Relaxed structures from a DFT study of interstitial N at the coincidence interface of tetragonal MoSi2(110) with Ti(0001)

They can include metastable forms and reference structures, such as a clean host or a free molecule. Learned potentials proposed many of the starting structures, and made any amorphous part.

A periodic cell (Mo24NSi48Ti36), relaxed in r2SCAN with the first 21 atoms held:
109
Lattice="9.0347 0 0 4.4959 7.8367 0 -0.3944 -0.2284 22.7739" pbc="T T T"
Ti 10.515 4.364 19.083
Ti 2.944 1.772 19.324
Ti 8.995 6.924 19.324
Ti 9.066 1.795 19.374
Ti 4.445 4.382 19.382
Ti 7.566 4.385 19.374
Ti 12.007 6.927 19.382
Ti 5.987 1.741 19.536
Ti 5.987 6.974 19.546
Si 1.507 1.673 21.552
Si 3.768 3.001 21.553
Si 8.192 3.019 21.574
Mo 10.505 4.358 21.635
Si 3.793 5.704 21.577
Si 8.194 5.726 21.552
Si 10.471 7.027 21.553
Mo 8.253 0.445 21.748
Mo 5.99 4.352 21.748
Mo 3.745 0.443 21.766
Si 5.981 1.738 21.974
Si 6.003 6.984 21.979
Si 9.787 3.941 1.084
Si 12.014 5.23 1.085
Si 3.039 0.033 1.24
Si 7.527 0.01 1.157
Si 5.239 1.307 1.24
Si 9.779 1.328 1.157
Mo 3.001 2.631 1.161
Mo 7.542 2.642 1.218
Si 5.252 3.938 1.157
Si 7.516 5.235 1.158
Mo 5.226 6.533 1.216
Mo 9.769 6.544 1.16
Mo 8.654 0.667 3.449
Si 1.884 1.989 3.427
Si 4.111 3.278 3.427
Mo 6.382 4.586 3.449
Mo 10.898 4.585 3.43
Si 4.118 5.889 3.438
Si 8.656 5.892 3.424
Si 6.361 7.189 3.448
Si 10.884 7.183 3.424
Mo 4.139 0.668 3.459
Si 6.412 1.985 3.46
Si 8.644 3.278 3.451
Si 3.024 0.023 5.693
Si 7.537 0.026 5.708
Si 0.731 1.32 5.712
Si 5.266 1.321 5.705
Mo 3.002 2.625 5.705
Mo 7.522 2.627 5.723
Si 5.27 3.931 5.715
Si 9.779 3.933 5.699
Si 2.972 5.223 5.684
Si 7.499 5.222 5.708
Mo 5.244 6.541 5.695
Mo 9.767 6.543 5.702
Mo 4.153 0.692 7.939
Si 4.132 5.893 7.915
Si 6.349 7.181 7.893
Mo 8.653 0.668 7.987
Si 1.876 1.972 7.997
Si 6.41 1.984 8.049
Si 4.126 3.278 8.001
Mo 6.381 4.579 7.988
Mo 10.887 4.554 7.955
Si 8.641 5.88 7.965
Si 10.892 7.201 7.966
Si 8.63 3.266 8.055
Si 3.001 -0.053 9.947
Si 2.987 5.286 10.021
Mo 5.246 6.54 10.138
Mo 9.767 6.542 10.14
Si 7.556 -0.027 10.31
Si 0.763 1.242 10.323
Si 5.239 1.264 10.294
Mo 3.002 2.606 10.263
Mo 7.517 2.622 10.309
Si 5.237 4 10.331
Si 9.8 3.975 10.305
Si 7.481 5.284 10.325
Ti 2.998 0.329 12.336
N 3.002 2.469 12.445
Ti 3.028 4.735 12.437
Ti 6.053 -0.022 12.496
Ti 4.954 2.621 12.491
Ti 10.081 2.612 12.498
Ti 8.967 5.26 12.494
Ti -0.031 -0.031 12.554
Ti 6.058 5.281 12.557
Ti 7.521 2.571 12.944
Ti 3.009 2.091 14.549
Ti 12.006 6.907 14.721
Ti 10.334 4.398 14.784
Ti 6.06 7.066 14.796
Ti 8.942 7.069 14.751
Ti 5.927 1.636 14.917
Ti 9.057 1.619 14.936
Ti 4.687 4.383 14.855
Ti 7.497 4.467 14.855
Ti 2.962 0.094 17.043
Ti 1.533 2.593 17.034
Ti 3.018 5.234 17
Ti 6.075 -0.004 17.143
Ti 4.529 2.575 17.142
Ti 7.471 2.662 17.143
Ti 8.96 5.299 17.066
Ti 0.025 -0.079 17.163
Ti 6.05 5.338 17.183

A periodic cell (Mo24NSi48Ti36), relaxed in r2SCAN with the first 21 atoms held:
109
Lattice="9.0347 0 0 4.4959 7.8367 0 -0.3944 -0.2284 22.7739" pbc="T T T"
Ti 10.515 4.364 19.083
Ti 2.944 1.772 19.324
Ti 8.995 6.924 19.324
Ti 9.066 1.795 19.374
Ti 4.445 4.382 19.382
Ti 7.566 4.385 19.374
Ti 12.007 6.927 19.382
Ti 5.987 1.741 19.536
Ti 5.987 6.974 19.546
Si 1.507 1.673 21.552
Si 3.768 3.001 21.553
Si 8.192 3.019 21.574
Mo 10.505 4.358 21.635
Si 3.793 5.704 21.577
Si 8.194 5.726 21.552
Si 10.471 7.027 21.553
Mo 8.253 0.445 21.748
Mo 5.99 4.352 21.748
Mo 3.745 0.443 21.766
Si 5.981 1.738 21.974
Si 6.003 6.984 21.979
Si 9.788 3.942 1.084
Si 12.013 5.231 1.085
Si 3.04 0.034 1.241
Si 7.528 0.011 1.159
Si 5.239 1.308 1.242
Si 9.779 1.328 1.159
Mo 3.002 2.632 1.163
Mo 7.543 2.642 1.219
Si 5.253 3.939 1.159
Si 7.516 5.236 1.159
Mo 5.227 6.534 1.218
Mo 9.77 6.545 1.163
Si 1.884 1.99 3.427
Si 4.112 3.28 3.426
Mo 10.9 4.586 3.435
Si 4.12 5.892 3.443
Si 8.658 5.894 3.427
Si 10.885 7.185 3.426
Mo 4.139 0.67 3.463
Mo 8.654 0.668 3.453
Si 6.413 1.987 3.463
Si 8.644 3.28 3.454
Mo 6.384 4.588 3.453
Si 6.361 7.19 3.453
Si 3.021 0.022 5.699
Si 7.538 0.028 5.715
Si 0.729 1.319 5.714
Si 5.265 1.322 5.708
Mo 3.002 2.627 5.707
Mo 7.522 2.629 5.73
Si 5.274 3.938 5.715
Si 9.781 3.938 5.698
Si 2.976 5.229 5.687
Si 7.501 5.226 5.714
Mo 5.246 6.544 5.707
Mo 9.767 6.547 5.707
Mo 4.155 0.679 7.947
Si 4.143 5.905 7.943
Si 6.344 7.179 7.935
Mo 8.656 0.661 8.002
Si 1.867 1.98 7.973
Si 4.135 3.279 7.976
Mo 6.379 4.592 8.002
Mo 10.886 4.578 7.951
Si 8.641 5.884 7.973
Si 10.896 7.204 7.976
Si 6.412 1.986 8.056
Si 8.63 3.271 8.056
Si 3.02 0.021 9.98
Si 2.977 5.23 10.022
Mo 2.999 2.631 10.153
Mo 9.769 6.541 10.153
Si 7.524 -0.017 10.328
Si 0.78 1.311 10.327
Si 5.222 1.297 10.302
Mo 7.52 2.628 10.321
Si 5.229 3.948 10.327
Si 9.805 3.952 10.3
Si 7.52 5.273 10.327
Mo 5.261 6.552 10.267
Ti 3.401 5.476 12.42
Ti 7.216 7.684 12.367
Ti 5.949 0.025 12.494
Ti 4.48 2.561 12.494
Ti 1.492 2.674 12.511
Ti 9.056 5.213 12.511
N 5.368 6.615 12.488
Ti 8.809 0.395 12.561
Ti 6.224 4.858 12.561
Ti 7.556 2.649 12.975
Ti 10.633 4.431 14.669
Ti 5.726 6.822 14.65
Ti 2.969 1.647 14.754
Ti 4.579 4.139 14.827
Ti 8.9 7.006 14.754
Ti 11.863 7.163 14.827
Ti 5.888 1.683 14.873
Ti 9.148 1.756 14.94
Ti 7.573 4.475 14.94
Ti 2.885 -0.056 17.043
Ti 1.541 2.677 17.034
Ti 3.063 5.28 16.991
Ti 9.082 5.256 17.034
Ti 0.065 -0.028 17.149
Ti 7.432 2.578 17.146
Ti 5.973 0.051 17.17
Ti 4.515 2.57 17.17
Ti 6.002 5.321 17.15

A periodic cell (Mo24NSi48Ti36), relaxed in r2SCAN with the first 21 atoms held:
109
Lattice="9.0347 0 0 4.4959 7.8367 0 -0.3944 -0.2284 22.7739" pbc="T T T"
Ti 10.515 4.364 19.083
Ti 2.944 1.772 19.324
Ti 8.995 6.924 19.324
Ti 9.066 1.795 19.374
Ti 4.445 4.382 19.382
Ti 7.566 4.385 19.374
Ti 12.007 6.927 19.382
Ti 5.987 1.741 19.536
Ti 5.987 6.974 19.546
Si 1.507 1.673 21.552
Si 3.768 3.001 21.553
Si 8.192 3.019 21.574
Mo 10.505 4.358 21.635
Si 3.793 5.704 21.577
Si 8.194 5.726 21.552
Si 10.471 7.027 21.553
Mo 8.253 0.445 21.748
Mo 5.99 4.352 21.748
Mo 3.745 0.443 21.766
Si 5.981 1.738 21.974
Si 6.003 6.984 21.979
Si 9.794 3.936 1.078
Si 2.987 5.226 1.079
Si 7.525 5.231 1.149
Si 3.048 0.028 1.233
Si 7.535 0.004 1.151
Si 0.753 1.323 1.152
Si 5.247 1.302 1.234
Mo 3.009 2.626 1.151
Mo 7.552 2.637 1.209
Si 5.259 3.933 1.151
Mo 5.233 6.527 1.208
Mo 9.778 6.54 1.151
Mo 4.154 0.66 3.443
Mo 8.669 0.657 3.434
Si 1.896 1.978 3.412
Si 6.428 1.976 3.448
Si 4.127 3.269 3.411
Si 8.66 3.269 3.438
Mo 6.399 4.577 3.432
Mo 10.914 4.575 3.414
Si 4.132 5.88 3.426
Si 8.673 5.883 3.411
Si 6.377 7.18 3.434
Si 10.901 7.175 3.413
Si 3.043 0.008 5.675
Si 7.557 0.012 5.701
Si 0.748 1.304 5.7
Si 5.29 1.306 5.684
Mo 3.022 2.61 5.676
Mo 7.545 2.614 5.698
Si 5.295 3.92 5.687
Si 9.8 3.92 5.679
Si 2.994 5.213 5.665
Si 7.529 5.212 5.682
Mo 5.268 6.527 5.671
Mo 9.789 6.531 5.679
Mo 4.187 0.661 7.905
Si 4.157 3.253 7.929
Mo 6.418 4.562 7.943
Mo 10.908 4.556 7.916
Si 4.165 5.887 7.886
Si 6.373 7.164 7.88
Mo 8.674 0.65 7.969
Si 1.892 1.958 7.961
Si 6.441 1.957 8.022
Si 8.666 3.252 8.04
Si 8.672 5.867 7.953
Si 10.921 7.179 7.971
Si 3.025 -0.023 9.922
Si 3.068 5.191 9.96
Mo 3.031 2.602 10.121
Mo 5.284 6.505 10.11
Mo 9.79 6.526 10.147
Si 5.308 3.929 10.175
Si 5.238 1.261 10.276
Mo 7.55 2.604 10.27
Si 9.869 3.952 10.335
Si 7.522 5.283 10.296
Si 7.586 -0.091 10.366
Si 0.831 1.23 10.355
Ti 2.934 0.032 12.357
Ti 4.479 2.594 12.45
Ti 11.859 5.404 12.409
Ti 6.018 0.118 12.501
Ti 1.379 2.59 12.547
Ti 6.03 5.246 12.499
Ti 8.929 5.168 12.51
Ti -0.033 0.131 12.609
Ti 7.519 2.626 12.85
N 4.382 4.421 12.934
Ti 8.959 7.013 14.718
Ti 2.982 1.658 14.779
Ti 4.42 4.367 14.835
Ti 10.433 4.398 14.785
Ti 6.028 7.021 14.819
Ti 11.933 7.067 14.838
Ti 5.916 1.728 14.889
Ti 9.016 1.739 14.913
Ti 7.46 4.428 14.889
Ti 1.5 2.621 17.046
Ti 8.976 5.289 17.046
Ti 2.95 -0.02 17.103
Ti 2.98 5.291 17.065
Ti 0.04 -0.014 17.169
Ti 5.98 0.06 17.152
Ti 4.515 2.624 17.164
Ti 7.462 2.605 17.179
Ti 5.973 5.321 17.175

A periodic cell (Mo24NSi48Ti36), relaxed in r2SCAN with the first 21 atoms held:
109
Lattice="9.0347 0 0 4.4959 7.8367 0 -0.3944 -0.2284 22.7739" pbc="T T T"
Ti 10.515 4.364 19.083
Ti 2.944 1.772 19.324
Ti 8.995 6.924 19.324
Ti 9.066 1.795 19.374
Ti 4.445 4.382 19.382
Ti 7.566 4.385 19.374
Ti 12.007 6.927 19.382
Ti 5.987 1.741 19.536
Ti 5.987 6.974 19.546
Si 1.507 1.673 21.552
Si 3.768 3.001 21.553
Si 8.192 3.019 21.574
Mo 10.505 4.358 21.635
Si 3.793 5.704 21.577
Si 8.194 5.726 21.552
Si 10.471 7.027 21.553
Mo 8.253 0.445 21.748
Mo 5.99 4.352 21.748
Mo 3.745 0.443 21.766
Si 5.981 1.738 21.974
Si 6.003 6.984 21.979
Si 7.522 0.007 1.149
Si 5.246 3.935 1.149
Si 9.781 3.938 1.077
Si 12.009 5.229 1.077
Si 3.035 0.031 1.234
Si 5.234 1.305 1.233
Si 9.775 1.326 1.151
Mo 2.996 2.628 1.151
Mo 7.538 2.639 1.21
Si 7.511 5.233 1.151
Mo 5.221 6.53 1.207
Mo 9.764 6.541 1.15
Mo 4.129 0.664 3.443
Mo 8.644 0.662 3.433
Si 1.873 1.983 3.41
Si 6.401 1.98 3.445
Si 4.103 3.274 3.411
Si 8.633 3.273 3.437
Mo 6.373 4.582 3.433
Mo 10.889 4.579 3.412
Si 4.109 5.885 3.422
Si 8.646 5.888 3.41
Si 6.352 7.185 3.435
Si 10.875 7.18 3.411
Si 3.009 0.015 5.675
Si 7.521 0.019 5.693
Si 0.714 1.309 5.694
Si 5.252 1.314 5.688
Mo 2.988 2.619 5.677
Mo 7.505 2.619 5.698
Si 5.257 3.927 5.693
Si 9.763 3.927 5.665
Si 2.961 5.22 5.659
Si 7.485 5.218 5.694
Mo 5.231 6.535 5.672
Mo 9.753 6.538 5.677
Mo 4.139 0.67 7.909
Si 1.853 1.965 7.949
Mo 10.857 4.561 7.897
Si 4.125 5.894 7.893
Si 8.621 5.878 7.948
Si 6.331 7.172 7.879
Mo 8.634 0.658 7.964
Si 6.384 1.97 8.043
Si 4.115 3.267 7.957
Si 8.601 3.254 7.998
Mo 6.366 4.574 7.964
Si 10.876 7.193 7.957
Si 2.971 -0.007 9.929
Si 2.966 5.223 9.941
Mo 2.976 2.622 10.13
Mo 5.231 6.535 10.126
Mo 9.75 6.526 10.129
Si 9.751 3.92 10.166
Si 0.763 1.24 10.296
Si 5.17 1.266 10.328
Mo 7.5 2.615 10.266
Si 7.45 5.292 10.296
Si 7.537 -0.066 10.362
Si 5.193 3.982 10.362
Ti 3.045 0.037 12.364
Ti 1.473 2.617 12.436
Ti 8.997 5.229 12.435
Ti 3.18 5.347 12.381
Ti 6.042 0.123 12.539
Ti 4.609 2.594 12.538
Ti 0.008 0.098 12.568
Ti 6.08 5.212 12.569
Ti 7.491 2.614 12.848
N 10.628 4.43 12.959
Ti 3.027 1.676 14.777
Ti 4.586 4.369 14.836
Ti 10.618 4.422 14.839
Ti 6.034 7.003 14.796
Ti 8.953 7.045 14.778
Ti 12.064 7.057 14.835
Ti 5.962 1.728 14.913
Ti 9.066 1.727 14.888
Ti 7.506 4.422 14.887
Ti 2.976 -0.002 17.105
Ti 1.525 2.591 17.053
Ti 3.089 5.298 17.073
Ti 8.999 5.283 17.052
Ti 0.07 -0.006 17.168
Ti 6.035 0.036 17.154
Ti 4.53 2.631 17.154
Ti 7.485 2.61 17.178
Ti 6.023 5.315 17.169

A periodic cell (Mo24NSi48Ti36), relaxed in r2SCAN with the first 21 atoms held:
109
Lattice="9.0347 0 0 4.4959 7.8367 0 -0.3944 -0.2284 22.7739" pbc="T T T"
Ti 10.515 4.364 19.083
Ti 2.944 1.772 19.324
Ti 8.995 6.924 19.324
Ti 9.066 1.795 19.374
Ti 4.445 4.382 19.382
Ti 7.566 4.385 19.374
Ti 12.007 6.927 19.382
Ti 5.987 1.741 19.536
Ti 5.987 6.974 19.546
Si 1.507 1.673 21.552
Si 3.768 3.001 21.553
Si 8.192 3.019 21.574
Mo 10.505 4.358 21.635
Si 3.793 5.704 21.577
Si 8.194 5.726 21.552
Si 10.471 7.027 21.553
Mo 8.253 0.445 21.748
Mo 5.99 4.352 21.748
Mo 3.745 0.443 21.766
Si 5.981 1.738 21.974
Si 6.003 6.984 21.979
Si 9.785 3.949 1.08
Si 12.012 5.239 1.08
Si 3.038 0.042 1.235
Si 7.526 0.017 1.153
Si 5.238 1.316 1.236
Si 9.779 1.337 1.152
Mo 3.001 2.639 1.153
Mo 7.542 2.65 1.212
Si 5.25 3.945 1.153
Si 7.515 5.244 1.153
Mo 5.224 6.54 1.21
Mo 9.768 6.552 1.153
Mo 4.137 0.685 3.447
Mo 8.652 0.682 3.437
Si 1.881 2.004 3.415
Si 4.111 3.295 3.417
Si 8.641 3.294 3.442
Mo 6.381 4.603 3.439
Mo 10.896 4.6 3.418
Si 4.116 5.905 3.429
Si 8.653 5.907 3.414
Si 6.36 7.205 3.438
Si 10.883 7.2 3.415
Si 6.41 2.002 3.452
Si 3.018 0.044 5.678
Si 7.533 0.051 5.694
Si 0.727 1.343 5.696
Si 5.265 1.348 5.689
Mo 2.999 2.649 5.684
Mo 7.519 2.651 5.707
Si 5.271 3.956 5.708
Si 9.774 3.957 5.681
Si 2.97 5.247 5.67
Si 7.499 5.244 5.704
Mo 5.242 6.564 5.678
Mo 9.762 6.566 5.682
Mo 4.153 0.705 7.905
Mo 10.874 4.604 7.918
Si 4.136 5.933 7.896
Si 6.341 7.207 7.881
Si 10.876 7.234 7.932
Mo 8.649 0.7 7.963
Si 1.867 2.01 7.957
Si 4.13 3.306 7.97
Si 8.629 3.302 8.049
Mo 6.377 4.611 7.984
Si 8.638 5.909 7.965
Si 6.41 2.011 8.053
Si 2.989 0.013 9.915
Si 3.002 5.269 9.957
Mo 3 2.659 10.14
Mo 5.24 6.579 10.133
Mo 9.782 6.574 10.141
Si 7.539 -0.052 10.233
Si 0.866 1.297 10.294
Si 5.134 1.294 10.297
Mo 7.521 2.69 10.288
Si 9.842 3.989 10.344
Si 5.206 4.017 10.373
Si 7.48 5.342 10.36
N 7.52 0.972 11.697
Ti 3.039 -0.026 12.352
Ti 3.024 5.146 12.407
Ti 1.439 2.602 12.546
Ti 4.55 2.607 12.53
Ti 8.946 5.15 12.522
Ti 0.017 0.032 12.56
Ti 5.995 0.004 12.583
Ti 6.066 5.166 12.586
Ti 7.511 2.504 12.907
Ti 3.019 1.652 14.748
Ti 10.533 4.367 14.741
Ti 4.479 4.311 14.796
Ti 12.037 6.904 14.774
Ti 6.033 6.964 14.823
Ti 8.928 6.952 14.781
Ti 5.931 1.697 14.924
Ti 9.043 1.668 14.921
Ti 7.496 4.368 14.882
Ti 1.524 2.59 17.038
Ti 3.029 5.244 17.046
Ti 9 5.235 17.049
Ti 2.953 -0.022 17.101
Ti 6.034 0 17.144
Ti 0.042 -0.059 17.169
Ti 4.517 2.591 17.16
Ti 7.468 2.596 17.183
Ti 5.998 5.283 17.159

A periodic cell (Mo24NSi48Ti36), relaxed in r2SCAN with the first 21 atoms held:
109
Lattice="9.0347 0 0 4.4959 7.8367 0 -0.3944 -0.2284 22.7739" pbc="T T T"
Ti 10.515 4.364 19.083
Ti 2.944 1.772 19.324
Ti 8.995 6.924 19.324
Ti 9.066 1.795 19.374
Ti 4.445 4.382 19.382
Ti 7.566 4.385 19.374
Ti 12.007 6.927 19.382
Ti 5.987 1.741 19.536
Ti 5.987 6.974 19.546
Si 1.507 1.673 21.552
Si 3.768 3.001 21.553
Si 8.192 3.019 21.574
Mo 10.505 4.358 21.635
Si 3.793 5.704 21.577
Si 8.194 5.726 21.552
Si 10.471 7.027 21.553
Mo 8.253 0.445 21.748
Mo 5.99 4.352 21.748
Mo 3.745 0.443 21.766
Si 5.981 1.738 21.974
Si 6.003 6.984 21.979
Si 9.79 3.929 1.079
Si 2.982 5.219 1.081
Si 3.043 0.02 1.236
Si 7.529 -0.003 1.151
Si 0.747 1.315 1.155
Si 5.242 1.294 1.235
Mo 3.004 2.618 1.153
Mo 7.546 2.63 1.213
Si 5.255 3.926 1.151
Si 7.52 5.224 1.152
Mo 5.228 6.52 1.21
Mo 9.772 6.532 1.154
Mo 4.144 0.645 3.449
Mo 8.658 0.642 3.438
Si 1.887 1.964 3.411
Si 6.418 1.96 3.448
Si 4.119 3.255 3.413
Si 8.651 3.255 3.444
Mo 6.39 4.563 3.435
Mo 10.905 4.56 3.42
Si 4.123 5.866 3.43
Si 8.664 5.869 3.414
Si 6.366 7.165 3.441
Si 10.891 7.16 3.418
Si 3.03 -0.015 5.682
Si 7.542 -0.013 5.712
Si 0.732 1.278 5.694
Si 5.276 1.284 5.688
Mo 3.007 2.593 5.679
Mo 7.53 2.593 5.701
Si 5.283 3.901 5.691
Si 9.792 3.903 5.692
Si 2.981 5.193 5.675
Si 7.516 5.193 5.686
Mo 5.251 6.503 5.681
Mo 9.778 6.507 5.689
Mo 4.169 0.626 7.906
Si 1.868 1.915 7.927
Si 4.146 3.229 7.917
Mo 6.402 4.54 7.948
Si 4.144 5.85 7.925
Si 6.351 7.137 7.889
Mo 8.656 0.618 7.964
Si 6.417 1.919 8.033
Si 8.636 3.212 8.003
Mo 10.896 4.528 7.957
Si 8.659 5.846 7.966
Si 10.906 7.146 7.993
Si 3.009 -0.065 9.935
Mo 3.012 2.539 10.064
Si 3.038 5.143 10.11
Mo 5.253 6.485 10.145
Si 5.342 3.919 10.194
Si 9.684 3.915 10.197
Mo 9.784 6.506 10.181
Si 0.827 1.223 10.348
Si 5.182 1.257 10.335
Mo 7.525 2.562 10.266
Si 7.489 5.274 10.344
Si 7.57 -0.098 10.4
N 3.012 3.877 11.63
Ti 2.998 0.139 12.388
Ti 1.501 2.791 12.419
Ti 6.022 0.177 12.541
Ti 4.499 2.786 12.472
Ti 8.962 5.205 12.512
Ti 0.006 0.197 12.616
Ti 6.046 5.257 12.553
Ti 12.024 5.525 12.619
Ti 7.517 2.689 12.864
Ti 2.995 1.782 14.74
Ti 9.012 7.037 14.746
Ti 4.54 4.415 14.826
Ti 10.479 4.421 14.793
Ti 5.984 7.017 14.811
Ti 5.898 1.78 14.882
Ti 9.105 1.804 14.877
Ti 7.477 4.502 14.876
Ti 11.992 7.196 14.871
Ti 1.512 2.626 17.047
Ti 3.027 5.309 17.037
Ti 2.963 0.011 17.088
Ti 4.511 2.654 17.149
Ti 8.996 5.302 17.055
Ti 0.06 0.017 17.179
Ti 5.993 0.085 17.171
Ti 7.476 2.629 17.152
Ti 5.993 5.334 17.178

A periodic cell (Mo24NSi48Ti36), relaxed in r2SCAN with the first 21 atoms held:
109
Lattice="9.0347 0 0 4.4959 7.8367 0 -0.3944 -0.2284 22.7739" pbc="T T T"
Ti 10.515 4.364 19.083
Ti 2.944 1.772 19.324
Ti 8.995 6.924 19.324
Ti 9.066 1.795 19.374
Ti 4.445 4.382 19.382
Ti 7.566 4.385 19.374
Ti 12.007 6.927 19.382
Ti 5.987 1.741 19.536
Ti 5.987 6.974 19.546
Si 1.507 1.673 21.552
Si 3.768 3.001 21.553
Si 8.192 3.019 21.574
Mo 10.505 4.358 21.635
Si 3.793 5.704 21.577
Si 8.194 5.726 21.552
Si 10.471 7.027 21.553
Mo 8.253 0.445 21.748
Mo 5.99 4.352 21.748
Mo 3.745 0.443 21.766
Si 5.981 1.738 21.974
Si 6.003 6.984 21.979
Si 9.784 3.946 1.083
Si 12.01 5.236 1.084
Si 3.037 0.038 1.239
Si 7.524 0.014 1.157
Si 5.236 1.312 1.239
Si 9.777 1.332 1.157
Mo 2.999 2.635 1.159
Mo 7.54 2.646 1.216
Si 5.25 3.942 1.157
Si 7.514 5.24 1.157
Mo 5.224 6.537 1.214
Mo 9.767 6.549 1.16
Mo 8.648 0.675 3.447
Si 1.877 1.997 3.423
Si 4.106 3.288 3.422
Si 8.638 3.287 3.449
Mo 6.378 4.596 3.447
Mo 10.893 4.593 3.427
Si 4.112 5.899 3.435
Si 8.652 5.902 3.426
Si 6.356 7.198 3.446
Si 10.879 7.193 3.426
Mo 4.133 0.679 3.456
Si 6.407 1.995 3.458
Si 3.017 0.035 5.689
Si 7.526 0.039 5.714
Si 0.719 1.331 5.709
Si 5.26 1.335 5.7
Mo 2.993 2.64 5.701
Mo 7.514 2.641 5.718
Si 5.265 3.947 5.707
Si 9.768 3.948 5.691
Si 2.963 5.239 5.682
Si 7.496 5.236 5.715
Mo 5.236 6.554 5.689
Mo 9.759 6.557 5.701
Mo 4.161 0.686 7.929
Mo 10.858 4.601 7.945
Si 4.127 5.916 7.905
Si 6.334 7.19 7.882
Mo 8.638 0.683 7.984
Si 1.857 1.995 7.969
Si 6.402 2.001 8.046
Si 4.124 3.291 7.974
Mo 6.378 4.598 7.984
Si 8.634 5.908 7.996
Si 10.881 7.215 7.995
Si 8.623 3.285 8.056
Si 2.937 0.048 9.905
Si 2.992 5.265 9.973
Mo 2.995 2.643 10.144
Mo 5.231 6.556 10.132
Si 7.564 -0.023 10.341
Si 0.778 1.276 10.345
Si 5.21 1.352 10.292
Mo 7.506 2.644 10.292
Si 9.826 3.954 10.324
Si 7.437 5.283 10.323
Mo 9.727 6.577 10.27
Si 5.189 4.008 10.356
Ti 3.083 -0.035 12.306
Ti 3.036 5.215 12.414
N 9.289 6.812 12.444
Ti 6.192 0.299 12.503
Ti 1.474 2.577 12.512
Ti 4.551 2.636 12.537
Ti 8.829 4.937 12.516
Ti 0.05 0.035 12.565
Ti 6.012 5.195 12.591
Ti 7.506 2.626 12.889
Ti 9.105 6.938 14.577
Ti 3.034 1.658 14.754
Ti 10.545 4.271 14.766
Ti 4.477 4.358 14.783
Ti 6.088 6.985 14.797
Ti 12.097 7.017 14.825
Ti 5.926 1.722 14.907
Ti 9.075 1.705 14.85
Ti 7.447 4.41 14.929
Ti 3.032 5.249 17.037
Ti 9.025 5.292 17.02
Ti 3.033 -0.061 17.061
Ti 5.992 0.026 17.128
Ti 1.514 2.571 17.052
Ti 0.086 -0.007 17.164
Ti 7.511 2.569 17.17
Ti 4.532 2.656 17.152
Ti 5.958 5.296 17.167

A slab (Mo24NSi48Ti36, net moment 8.8 μB), relaxed in r2SCAN with the first 21 atoms held:
109
Lattice="9.0347 0 0 4.4959 7.8367 0 0 0 33.43" pbc="T T F"
Ti 10.516 4.363 13.016
Ti 2.945 1.771 13.257
Ti 9.066 1.794 13.306
Ti 4.446 4.381 13.315
Ti 7.566 4.384 13.306
Ti 8.995 6.923 13.257
Ti 12.007 6.926 13.315
Ti 5.987 1.74 13.469
Ti 5.987 6.973 13.479
Si 1.507 1.672 15.484
Si 3.769 3 15.485
Si 8.193 3.018 15.507
Si 3.794 5.703 15.51
Si 8.194 5.725 15.484
Si 10.472 7.026 15.485
Mo 10.506 4.357 15.568
Mo 3.746 0.442 15.699
Mo 8.253 0.444 15.681
Mo 5.991 4.351 15.681
Si 5.982 1.737 15.907
Si 6.004 6.983 15.912
N 11.992 6.962 6.267
Ti 5.865 0.072 6.421
Ti 2.993 5.08 6.428
Ti 0.097 0.076 6.504
Ti 10.438 2.632 6.52
Ti 7.476 7.773 6.511
Ti 4.534 2.644 6.63
Ti 7.502 2.631 6.586
Ti 6.001 5.2 6.588
Ti 8.979 5.242 6.724
Ti 2.925 1.697 8.636
Ti 11.932 6.952 8.568
Ti 8.974 1.771 8.748
Ti 7.422 4.298 8.742
Ti 10.611 4.324 8.714
Ti 6.015 6.931 8.742
Ti 6.049 1.692 8.756
Ti 4.483 4.411 8.757
Ti 9.017 7.1 8.758
Ti 1.508 2.58 10.99
Ti 8.969 5.232 10.953
Ti 12.06 5.307 10.994
Ti 2.924 0.007 11.08
Ti 6.086 0.04 11.074
Ti 4.503 2.573 11.057
Ti 7.459 2.634 11.131
Ti 6.026 5.289 11.123
Ti 4.498 7.789 11.051
Si 9.394 3.713 17.791
Si 11.622 5.003 17.791
Si 4.844 1.079 17.946
Si 9.386 1.1 17.863
Mo 2.607 2.403 17.865
Mo 7.149 2.414 17.922
Si 4.858 3.71 17.862
Si 7.123 5.008 17.863
Mo 4.833 6.305 17.922
Mo 9.376 6.316 17.864
Si 7.14 7.641 17.948
Si 11.629 7.618 17.863
Si 1.489 1.76 20.129
Si 3.72 3.052 20.129
Mo 10.508 4.359 20.135
Si 8.262 5.666 20.13
Si 10.493 6.957 20.129
Mo 3.743 0.441 20.165
Mo 8.26 0.44 20.151
Si 6.014 1.756 20.161
Si 8.255 3.054 20.151
Mo 5.991 4.359 20.151
Si 3.727 5.664 20.152
Si 5.968 6.962 20.161
Si 4.865 1.09 22.416
Si 9.38 1.09 22.405
Mo 2.609 2.399 22.405
Mo 7.128 2.401 22.41
Si 4.87 3.71 22.405
Si 9.393 3.712 22.402
Si 7.112 5.007 22.405
Si 11.624 5.005 22.402
Mo 4.854 6.316 22.41
Mo 9.374 6.318 22.405
Si 7.117 7.627 22.416
Si 11.636 7.628 22.405
Mo 3.743 0.44 24.655
Mo 8.261 0.44 24.653
Si 1.497 1.756 24.689
Si 6.016 1.757 24.692
Si 3.719 3.043 24.689
Si 8.238 3.044 24.691
Mo 5.991 4.359 24.653
Mo 10.508 4.359 24.653
Si 3.744 5.674 24.691
Si 8.263 5.674 24.689
Si 5.966 6.961 24.692
Si 10.485 6.961 24.689
Mo 2.608 2.4 26.846
Mo 7.127 2.4 26.847
Mo 4.856 6.318 26.847
Mo 9.374 6.318 26.846
Si 4.843 1.077 26.925
Si 9.36 1.077 26.923
Si 4.891 3.722 26.923
Si 9.409 3.722 26.924
Si 7.091 4.996 26.923
Si 11.608 4.995 26.924
Si 7.139 7.64 26.925
Si 11.657 7.64 26.923
